Relaxed crystal structures

Li2RhPb (F-43m), relaxed in r2SCAN+rVV10:
{"group": "F-43m", "cell": {"a": 6.342}, "sites": [["Li", "4a", 0, 0, 0], ["Li", "4c", 0.25, 0.25, 0.25], ["Rh", "4b", 0.5, 0.5, 0.5], ["Pb", "4d", 0.75, 0.75, 0.75]]}

Li2PtPb (F-43m), relaxed in r2SCAN+rVV10:
{"group": "F-43m", "cell": {"a": 6.428}, "sites": [["Li", "4a", 0, 0, 0], ["Li", "4c", 0.25, 0.25, 0.25], ["Pt", "4b", 0.5, 0.5, 0.5], ["Pb", "4d", 0.75, 0.75, 0.75]]}

PbGeTe2 (R3m), relaxed in r2SCAN+rVV10:
{"group": "R3m", "cell": {"a": 4.365, "c": 22.143}, "sites": [["Pb", "3a", 0, 0, 0], ["Ge", "3a", 0, 0, 0.499], ["Te", "3a", 0, 0, 0.7487], ["Te", "3a", 0, 0, 0.2314]]}

K2PtPb (Cmcm), relaxed in r2SCAN+rVV10:
{"group": "Cmcm", "cell": {"a": 11.06, "b": 7.453, "c": 6.113}, "sites": [["K", "8g", 0.1727, 0.7088, 0.25], ["Pt", "4a", 0, 0, 0], ["Pb", "4c", 0, 0.2957, 0.25]]}

K2PtPb (P63/mmc), relaxed in r2SCAN+rVV10:
{"group": "P6_3/mmc", "cell": {"a": 4.894, "c": 11.116}, "sites": [["K", "4f", "1/3", "2/3", 0.5731], ["Pt", "2c", "1/3", "2/3", 0.25], ["Pb", "2b", 0, 0, 0.25]]}

CsPt2Pb (P63/mmc), relaxed in r2SCAN+rVV10:
{"group": "P6_3/mmc", "cell": {"a": 4.71, "c": 12.763}, "sites": [["Cs", "2c", "1/3", "2/3", 0.25], ["Pt", "4f", "1/3", "2/3", 0.5212], ["Pb", "2a", 0, 0, 0]]}

CsPd2Pb (P4/nmm), relaxed in r2SCAN+rVV10:
{"group": "P4/nmm", "origin": 2, "cell": {"a": 5.37, "c": 9.181}, "sites": [["Pd", "4d", 0, 0, 0], ["Pb", "2c", 0.25, 0.25, 0.2144], ["Cs", "2c", 0.25, 0.25, 0.6761]]}

BaPbTe2 (R-3m), relaxed in r2SCAN+rVV10:
{"group": "R-3m", "cell": {"a": 4.778, "c": 23.46}, "sites": [["Pb", "3a", 0, 0, 0], ["Ba", "3b", 0, 0, 0.5], ["Te", "6c", 0, 0, 0.256]]}

PbSnTe2 (P4/nmm), relaxed in r2SCAN+rVV10:
{"group": "P4/nmm", "origin": 2, "cell": {"a": 4.537, "c": 12.829}, "sites": [["Pb", "2c", 0.25, 0.25, 0.1252], ["Te", "2c", 0.25, 0.25, 0.3781], ["Sn", "2c", 0.25, 0.25, 0.6234], ["Te", "2c", 0.25, 0.25, 0.8713]]}

PbSnTe2 (P4/mmm), relaxed in r2SCAN+rVV10:
{"group": "P4/mmm", "cell": {"a": 4.537, "c": 6.414}, "sites": [["Pb", "1a", 0, 0, 0], ["Sn", "1d", 0.5, 0.5, 0.5], ["Te", "1c", 0.5, 0.5, 0], ["Te", "1b", 0, 0, 0.5]]}

SnTe (Pnma), relaxed in r2SCAN+rVV10:
{"group": "Pnma", "cell": {"a": 12.256, "b": 4.428, "c": 4.748}, "sites": [["Sn", "4c", 0.12, 0.25, 0.0922], ["Te", "4c", 0.858, 0.25, 0.4888]]}
